Relaxed structures: Fm-3m Al(110) on P-1 Bi4O7(010)

10 cells of Al(110) on 2 of Bi4O7(010), with [001] along [001]; the film is strained by −1.6% and −4.7% in the plane and +3.3% along its normal. The learned potential PET-MAD placed the film on the substrate, for up to three pairs of terminations. DFT then relaxed up to 6 Å on each side of the interface, with the rest of the substrate held and the rest of the film rigid, and the same atoms of each slab alone.

The interface (Al90Bi64O112), relaxed in r2SCAN+rVV10:
266
Lattice="-0.1477 7.7999 0 -13.4484 0 0 0 0 53.76" pbc="T T F"
Bi -10.13 3.517 7.256
Bi -3.406 3.517 7.256
Bi -13.405 1.35 7.638
Bi -6.681 1.35 7.638
O -12.078 3.044 7.903
O -5.353 3.044 7.903
O -12.236 7.69 8.109
O -5.512 7.69 8.109
O -9.083 2.098 8.334
O -2.359 2.098 8.334
O -9.488 5.085 8.39
O -2.763 5.085 8.39
O -7.032 1.307 9.782
O -0.307 1.307 9.782
O -9.737 7.494 9.998
O -3.013 7.494 9.998
O -7.035 5.804 10.119
O -0.311 5.804 10.119
Bi -12.586 3.662 10.336
Bi -5.862 3.662 10.336
Bi -12.193 7.458 10.261
Bi -5.469 7.458 10.261
Bi -9.052 1.654 10.432
Bi -2.327 1.654 10.432
Bi -9.054 5.551 10.393
Bi -2.33 5.551 10.393
O -11.047 1.987 10.791
O -4.323 1.987 10.791
O -11.095 5.226 10.765
O -4.371 5.226 10.765
O -8.413 3.587 10.969
O -1.689 3.587 10.969
O -8.712 1.331 12.47
O -1.988 1.331 12.47
O -12.71 3.416 12.537
O -5.986 3.416 12.537
O -8.879 5.9 12.469
O -2.155 5.9 12.469
O -12.679 0 12.791
O -5.954 0 12.791
Bi -7.91 3.609 13.526
Bi -1.186 3.609 13.526
Bi -11.532 5.627 13.489
Bi -4.808 5.627 13.489
Bi -11.552 1.75 13.681
Bi -4.828 1.75 13.681
Bi -8.078 7.532 13.718
Bi -1.354 7.532 13.718
O -13.508 5.359 14.415
O -6.784 5.359 14.415
O -6.773 1.955 14.631
O -0.049 1.955 14.631
O -10.734 4.071 14.769
O -4.01 4.071 14.769
O -10.735 7.226 14.757
O -4.01 7.226 14.757
O -11.081 1.754 16.247
O -4.357 1.754 16.247
O -8.472 3.381 16.359
O -1.748 3.381 16.359
O -8.423 0.18 16.538
O -1.699 0.18 16.538
Bi -10.504 3.704 16.83
Bi -3.78 3.704 16.83
Bi -7.318 5.583 16.783
Bi -0.594 5.583 16.783
Bi -10.578 7.604 16.83
Bi -3.854 7.604 16.83
Bi -6.966 1.825 16.878
Bi -0.242 1.825 16.878
O -12.586 7.227 17.123
O -5.861 7.227 17.123
O -12.536 4.027 17.301
O -5.812 4.027 17.301
O -9.927 5.653 17.413
O -3.203 5.653 17.413
O -10.274 0.181 18.904
O -3.55 0.181 18.904
O -10.274 3.337 18.891
O -3.55 3.337 18.891
O -7.511 5.452 19.03
O -0.787 5.452 19.03
O -7.5 2.048 19.245
O -0.776 2.048 19.245
Bi -13.078 7.675 19.943
Bi -6.354 7.675 19.943
Bi -9.456 5.657 19.98
Bi -2.732 5.657 19.98
Bi -13.098 3.798 20.134
Bi -6.374 3.798 20.134
Bi -9.477 1.78 20.172
Bi -2.752 1.78 20.172
O -8.33 7.407 20.869
O -1.605 7.407 20.869
O -8.319 4.003 21.085
O -1.595 4.003 21.085
O -12.133 1.474 21.21
O -5.409 1.474 21.21
O -12.28 6.119 21.223
O -5.556 6.119 21.223
O -12.627 3.803 22.701
O -5.903 3.803 22.701
O -10.018 5.429 22.813
O -3.294 5.429 22.813
O -9.969 2.229 22.992
O -3.245 2.229 22.992
Bi -8.864 7.631 23.237
Bi -2.14 7.631 23.237
Bi -11.976 1.852 23.284
Bi -5.252 1.852 23.284
Bi -8.512 3.873 23.331
Bi -1.788 3.873 23.331
Bi -12.05 5.752 23.284
Bi -5.326 5.752 23.284
O -7.26 1.475 23.577
O -0.535 1.475 23.577
O -7.358 6.075 23.755
O -0.634 6.075 23.755
O -11.473 7.701 23.867
O -4.749 7.701 23.867
O -11.82 5.385 25.345
O -5.096 5.385 25.345
O -11.82 2.229 25.358
O -5.096 2.229 25.358
O -9.057 7.5 25.483
O -2.333 7.5 25.483
O -9.046 4.096 25.699
O -2.322 4.096 25.699
Bi -7.752 1.924 26.397
Bi -1.028 1.924 26.397
Bi -11.002 7.705 26.434
Bi -4.278 7.705 26.434
Bi -11.023 3.828 26.625
Bi -4.298 3.828 26.625
Bi -7.92 5.846 26.588
Bi -1.196 5.846 26.588
O -9.743 1.684 27.29
O -3.043 1.692 27.505
O -9.869 5.951 27.529
O -3.203 6.038 27.525
O -0.25 0.357 27.598
O -0.115 3.474 27.617
O -7.009 0.317 27.693
O -6.907 3.295 27.844
O -0.741 5.841 28.828
O -11.347 7.59 28.799
O -7.468 5.791 28.93
O -4.598 7.652 28.994
O -2.672 3.942 29.218
Bi -3.648 2.094 29.543
Bi -10.241 1.806 29.645
Bi -13.293 7.727 29.588
Bi -0.311 3.845 29.682
Bi -9.898 6.053 29.694
Bi -3.112 6.063 29.701
Bi -6.625 7.598 29.659
O -12.345 2.099 29.886
Bi -7.131 3.794 29.888
O -9.283 3.959 29.885
O -1.897 1.31 30.329
O -11.896 5.175 30.351
O -7.724 1.696 30.558
O -4.838 5.098 30.729
O -10.019 0.316 31.396
Bi -1.021 1.371 32.297
Bi -11.464 5.005 32.44
Bi -8.556 1.213 32.5
Bi -4.178 4.78 32.759
O -2.365 2.887 33.01
O -12.876 3.555 33.034
O -12.797 6.581 32.999
O -2.402 7.611 32.962
O -9.993 2.708 33.066
O -7.434 4.033 33.306
O -5.873 6.46 33.471
O -8.859 6.648 33.728
Al -7.419 5.683 33.789
Al -2.286 6.966 34.562
Al -12.851 3.137 34.731
Al -12.809 6.913 34.691
Al -10.112 2.975 34.779
Al -2.158 3.052 34.756
Al -7.411 3.161 34.839
Al -5.058 6.997 34.95
Al -9.99 6.898 35.047
Al -4.817 3.023 35.05
Al -0.689 1.066 36.069
Al -11.454 1.088 36.15
Al -3.388 1.066 36.237
Al -11.508 4.962 36.217
Al -3.472 5.065 36.198
Al -0.806 5.061 36.152
Al -6.141 1.128 36.33
Al -8.764 1.22 36.351
Al -8.835 4.849 36.467
Al -6.175 4.977 36.473
Al -12.861 3.012 37.719
Al -2.075 3.042 37.741
Al -12.914 6.956 37.702
Al -2.154 6.955 37.719
Al -4.752 3.02 37.83
Al -10.23 6.954 37.81
Al -7.564 6.966 37.779
Al -4.849 6.958 37.821
Al -10.198 2.992 37.85
Al -7.452 3.009 37.935
Al -11.561 4.992 39.249
Al -0.77 4.994 39.236
Al -11.486 1.071 39.284
Al -8.781 1.053 39.315
Al -6.074 1.055 39.316
Al -3.368 1.081 39.276
Al -0.704 1.076 39.259
Al -8.858 4.995 39.315
Al -6.154 5.002 39.315
Al -3.457 4.99 39.261
Al -12.848 3.029 40.767
Al -10.158 3.029 40.767
Al -7.468 3.029 40.767
Al -4.779 3.029 40.767
Al -2.089 3.029 40.767
Al -12.921 6.929 40.767
Al -10.232 6.929 40.767
Al -7.542 6.929 40.767
Al -4.852 6.929 40.767
Al -2.163 6.929 40.767
Al -11.465 1.079 42.236
Al -8.775 1.079 42.236
Al -6.086 1.079 42.236
Al -3.396 1.079 42.236
Al -0.706 1.079 42.236
Al -11.539 4.978 42.236
Al -8.849 4.978 42.236
Al -6.16 4.978 42.236
Al -3.47 4.978 42.236
Al -0.78 4.978 42.236
Al -12.846 3.03 43.664
Al -10.156 3.03 43.664
Al -7.467 3.03 43.664
Al -4.777 3.03 43.664
Al -2.087 3.03 43.664
Al -12.92 6.93 43.664
Al -10.23 6.93 43.664
Al -7.54 6.93 43.664
Al -4.851 6.93 43.664
Al -2.161 6.93 43.664
Al -11.464 1.08 45.145
Al -8.774 1.08 45.145
Al -6.084 1.08 45.145
Al -3.395 1.08 45.145
Al -0.705 1.08 45.145
Al -11.538 4.98 45.145
Al -8.848 4.98 45.145
Al -6.158 4.98 45.145
Al -3.468 4.98 45.145
Al -0.779 4.98 45.145
Al -12.845 3.03 46.549
Al -10.155 3.03 46.549
Al -7.466 3.03 46.549
Al -4.776 3.03 46.549
Al -2.086 3.03 46.549
Al -12.919 6.93 46.549
Al -10.229 6.93 46.549
Al -7.54 6.93 46.549
Al -4.85 6.93 46.549
Al -2.16 6.93 46.549

The strained slab of Fm-3m Al(110) alone (Al90), relaxed in r2SCAN+rVV10:
90
Lattice="-0.1477 7.7999 0 -13.4484 0 0 0 0 25.6" pbc="T T F"
Al -12.815 3.037 7.013
Al -10.125 3.037 7.013
Al -7.436 3.037 7.013
Al -4.746 3.037 7.013
Al -2.056 3.037 7.013
Al -12.889 6.937 7.013
Al -10.199 6.937 7.013
Al -7.51 6.937 7.013
Al -4.82 6.937 7.013
Al -2.13 6.937 7.013
Al -11.433 1.088 8.372
Al -8.744 1.088 8.372
Al -6.054 1.088 8.372
Al -3.364 1.088 8.372
Al -0.675 1.088 8.372
Al -11.507 4.988 8.372
Al -8.818 4.988 8.372
Al -6.128 4.988 8.372
Al -3.438 4.988 8.372
Al -0.748 4.988 8.372
Al -12.816 3.038 9.87
Al -10.126 3.038 9.87
Al -7.436 3.038 9.87
Al -4.747 3.038 9.87
Al -2.057 3.038 9.87
Al -12.889 6.938 9.87
Al -10.2 6.938 9.87
Al -7.51 6.938 9.87
Al -4.82 6.938 9.87
Al -2.131 6.938 9.87
Al -11.434 1.088 11.315
Al -8.745 1.088 11.315
Al -6.055 1.088 11.315
Al -3.365 1.088 11.315
Al -0.676 1.088 11.315
Al -11.508 4.988 11.315
Al -8.819 4.988 11.315
Al -6.129 4.988 11.315
Al -3.439 4.988 11.315
Al -0.749 4.988 11.315
Al -12.817 3.038 12.798
Al -10.127 3.038 12.798
Al -7.438 3.038 12.798
Al -4.748 3.038 12.798
Al -2.058 3.038 12.798
Al -12.891 6.938 12.798
Al -10.201 6.938 12.798
Al -7.511 6.938 12.798
Al -4.822 6.938 12.798
Al -2.132 6.938 12.798
Al -11.435 1.087 14.268
Al -8.745 1.087 14.268
Al -6.055 1.087 14.268
Al -3.365 1.087 14.268
Al -0.676 1.087 14.268
Al -11.508 4.987 14.268
Al -8.819 4.987 14.268
Al -6.129 4.987 14.268
Al -3.439 4.987 14.268
Al -0.75 4.987 14.268
Al -12.815 3.039 15.695
Al -10.126 3.039 15.695
Al -7.436 3.039 15.695
Al -4.746 3.039 15.695
Al -2.057 3.039 15.695
Al -12.889 6.939 15.695
Al -10.199 6.939 15.695
Al -7.51 6.939 15.695
Al -4.82 6.939 15.695
Al -2.13 6.939 15.695
Al -11.433 1.089 17.177
Al -8.743 1.089 17.177
Al -6.054 1.089 17.177
Al -3.364 1.089 17.177
Al -0.674 1.089 17.177
Al -11.507 4.989 17.177
Al -8.817 4.989 17.177
Al -6.128 4.989 17.177
Al -3.438 4.989 17.177
Al -0.748 4.989 17.177
Al -12.814 3.039 18.58
Al -10.125 3.039 18.58
Al -7.435 3.039 18.58
Al -4.745 3.039 18.58
Al -2.056 3.039 18.58
Al -12.888 6.939 18.58
Al -10.199 6.939 18.58
Al -7.509 6.939 18.58
Al -4.819 6.939 18.58
Al -2.13 6.939 18.58

The interface (Al90Bi64O112), relaxed in r2SCAN+rVV10:
266
Lattice="-0.1477 7.7999 0 -13.4484 0 0 0 0 53.76" pbc="T T F"
Bi -10.145 3.601 6.978
Bi -3.421 3.601 6.978
Bi -9.967 7.545 7.432
Bi -3.243 7.545 7.432
O -11.96 3.556 7.758
O -5.236 3.556 7.758
O -11.921 7.551 7.84
O -5.197 7.551 7.84
O -9.435 5.303 8.039
O -2.711 5.303 8.039
O -9.37 1.952 8.09
O -2.645 1.952 8.09
O -9.607 7.51 9.552
O -2.882 7.51 9.552
O -7.056 1.362 9.759
O -0.331 1.362 9.759
O -7.121 5.863 9.813
O -0.396 5.863 9.813
Bi -12.557 3.574 9.93
Bi -5.833 3.574 9.93
Bi -12.463 7.562 10
Bi -5.739 7.562 10
Bi -9.094 5.527 10.2
Bi -2.37 5.527 10.2
Bi -9.029 1.684 10.25
Bi -2.305 1.684 10.25
O -11.085 5.208 10.492
O -4.361 5.208 10.492
O -11.04 1.964 10.552
O -4.316 1.964 10.552
O -8.43 3.614 10.701
O -1.706 3.614 10.701
O -8.905 5.961 12.223
O -2.181 5.961 12.223
O -8.833 1.299 12.282
O -2.109 1.299 12.282
O -12.723 3.396 12.329
O -5.999 3.396 12.329
O -12.679 0 12.569
O -5.954 0 12.569
Bi -7.91 3.609 13.303
Bi -1.186 3.609 13.303
Bi -11.532 5.627 13.266
Bi -4.808 5.627 13.266
Bi -11.552 1.75 13.458
Bi -4.828 1.75 13.458
Bi -8.078 7.532 13.495
Bi -1.354 7.532 13.495
O -13.508 5.359 14.192
O -6.784 5.359 14.192
O -6.773 1.955 14.408
O -0.049 1.955 14.408
O -10.734 4.071 14.547
O -4.01 4.071 14.547
O -10.735 7.226 14.534
O -4.01 7.226 14.534
O -11.081 1.754 16.025
O -4.357 1.754 16.025
O -8.472 3.381 16.137
O -1.748 3.381 16.137
O -8.423 0.18 16.315
O -1.699 0.18 16.315
Bi -10.504 3.704 16.608
Bi -3.78 3.704 16.608
Bi -7.318 5.583 16.56
Bi -0.594 5.583 16.56
Bi -10.578 7.604 16.608
Bi -3.854 7.604 16.608
Bi -6.966 1.825 16.655
Bi -0.242 1.825 16.655
O -12.586 7.227 16.9
O -5.861 7.227 16.9
O -12.536 4.027 17.078
O -5.812 4.027 17.078
O -9.927 5.653 17.19
O -3.203 5.653 17.19
O -10.274 0.181 18.681
O -3.55 0.181 18.681
O -10.274 3.337 18.668
O -3.55 3.337 18.668
O -7.511 5.452 18.807
O -0.787 5.452 18.807
O -7.5 2.048 19.023
O -0.776 2.048 19.023
Bi -13.078 7.675 19.72
Bi -6.354 7.675 19.72
Bi -9.456 5.657 19.757
Bi -2.732 5.657 19.757
Bi -9.477 1.78 19.949
Bi -2.752 1.78 19.949
Bi -13.098 3.798 19.912
Bi -6.374 3.798 19.912
O -8.33 7.407 20.646
O -1.605 7.407 20.646
O -8.319 4.003 20.862
O -1.595 4.003 20.862
O -12.133 1.474 20.988
O -5.409 1.474 20.988
O -12.28 6.119 21
O -5.556 6.119 21
O -12.627 3.803 22.479
O -5.903 3.803 22.479
O -10.018 5.429 22.59
O -3.294 5.429 22.59
O -9.969 2.229 22.769
O -3.245 2.229 22.769
Bi -8.864 7.631 23.014
Bi -2.14 7.631 23.014
Bi -11.976 1.852 23.061
Bi -5.252 1.852 23.061
Bi -8.512 3.873 23.108
Bi -1.788 3.873 23.108
Bi -12.05 5.752 23.061
Bi -5.326 5.752 23.061
O -7.26 1.475 23.354
O -0.535 1.475 23.354
O -7.358 6.075 23.532
O -0.634 6.075 23.532
O -11.473 7.701 23.644
O -4.749 7.701 23.644
O -11.82 2.229 25.135
O -5.096 2.229 25.135
O -11.82 5.385 25.122
O -5.096 5.385 25.122
O -9.057 7.5 25.261
O -2.333 7.5 25.261
O -9.046 4.096 25.476
O -2.322 4.096 25.476
Bi -7.752 1.924 26.174
Bi -1.028 1.924 26.174
Bi -11.002 7.705 26.211
Bi -4.278 7.705 26.211
Bi -11.023 3.828 26.403
Bi -4.298 3.828 26.403
Bi -7.92 5.846 26.365
Bi -1.196 5.846 26.365
O -2.976 1.631 27.221
O -0.178 0.362 27.325
O -9.687 1.671 27.284
O -6.782 3.5 27.325
O -9.896 5.98 27.29
O -3.128 6.01 27.366
O -6.9 0.468 27.499
O -0.224 3.469 27.494
O -11.379 7.594 28.614
O -7.614 5.859 28.679
O -0.86 5.914 28.761
O -4.602 7.633 28.814
O -11.573 4.394 29.151
O -4.872 4.607 29.195
Bi -3.661 1.911 29.289
Bi -13.24 0.019 29.442
Bi -10.18 1.885 29.419
Bi -6.865 4.027 29.36
O -8.912 3.579 29.458
Bi -0.136 4.097 29.492
Bi -10.18 5.979 29.535
Bi -3.308 6.018 29.524
Bi -6.792 7.716 29.51
O -2.145 3.505 29.827
O -8.668 0.72 30.314
O -6.216 2.15 30.285
O -2.258 0.753 30.37
O -13.149 2.307 30.548
O -11.84 6.739 31.034
O -7.136 4.43 31.47
O -0.567 4.854 31.471
Bi -1.407 2.25 31.793
Bi -7.395 2.178 32.058
O -6.22 0.252 32.597
Bi -12.849 6.107 32.683
O -0.343 0.239 32.816
Bi -7.437 5.989 33
O -5.548 2.599 33.39
O -13.371 2.773 33.702
O -5.532 5.533 33.67
Al -5.309 0.919 33.967
Al -13.3 1.096 34.282
Al -5.383 3.996 34.479
Al -2.91 0.193 35.121
Al -0.135 3.858 35.087
Al -10.855 0.153 35.266
Al -8.114 0.151 35.339
Al -8.233 4.01 35.264
Al -2.818 3.973 35.341
Al -10.878 3.992 35.35
Al -1.501 6.088 36.303
Al -1.448 1.926 36.549
Al -6.776 2.103 36.523
Al -12.337 5.93 36.533
Al -4.256 5.931 36.533
Al -4.196 2.068 36.624
Al -9.613 5.972 36.612
Al -6.881 5.951 36.606
Al -12.235 2.016 36.721
Al -9.513 2.058 36.653
Al -2.801 0.068 38.011
Al -2.839 4.036 38.043
Al -0.11 0.039 38.089
Al -10.874 0.083 38.091
Al -8.121 0.116 38.089
Al -5.467 0.099 38.078
Al -10.939 4.026 38.119
Al -8.188 4.007 38.088
Al -5.534 4.007 38.104
Al -0.192 4.024 38.05
Al -4.148 2.045 39.529
Al -1.479 2.046 39.506
Al -9.54 2.05 39.533
Al -9.606 5.958 39.535
Al -4.232 5.954 39.537
Al -12.244 2.057 39.552
Al -6.843 2.054 39.558
Al -6.91 5.947 39.561
Al -1.554 5.949 39.553
Al -12.316 5.952 39.551
Al -10.848 0.1 41.024
Al -8.158 0.1 41.024
Al -5.469 0.1 41.024
Al -2.779 0.1 41.024
Al -0.089 0.1 41.024
Al -10.922 4 41.024
Al -8.232 4 41.024
Al -5.542 4 41.024
Al -2.853 4 41.024
Al -0.163 4 41.024
Al -12.229 2.049 42.493
Al -9.539 2.049 42.493
Al -6.849 2.049 42.493
Al -4.16 2.049 42.493
Al -1.47 2.049 42.493
Al -12.303 5.949 42.493
Al -9.613 5.949 42.493
Al -6.923 5.949 42.493
Al -4.234 5.949 42.493
Al -1.544 5.949 42.493
Al -10.846 0.101 43.92
Al -8.156 0.101 43.92
Al -5.467 0.101 43.92
Al -2.777 0.101 43.92
Al -0.087 0.101 43.92
Al -10.92 4.001 43.92
Al -8.23 4.001 43.92
Al -5.541 4.001 43.92
Al -2.851 4.001 43.92
Al -0.161 4.001 43.92
Al -12.228 2.051 45.402
Al -9.538 2.051 45.402
Al -6.848 2.051 45.402
Al -4.159 2.051 45.402
Al -1.469 2.051 45.402
Al -12.301 5.95 45.402
Al -9.612 5.95 45.402
Al -6.922 5.95 45.402
Al -4.232 5.95 45.402
Al -1.543 5.95 45.402
Al -10.845 0.101 46.806
Al -8.156 0.101 46.806
Al -5.466 0.101 46.806
Al -2.776 0.101 46.806
Al -0.087 0.101 46.806
Al -10.919 4.001 46.806
Al -8.229 4.001 46.806
Al -5.54 4.001 46.806
Al -2.85 4.001 46.806
Al -0.16 4.001 46.806
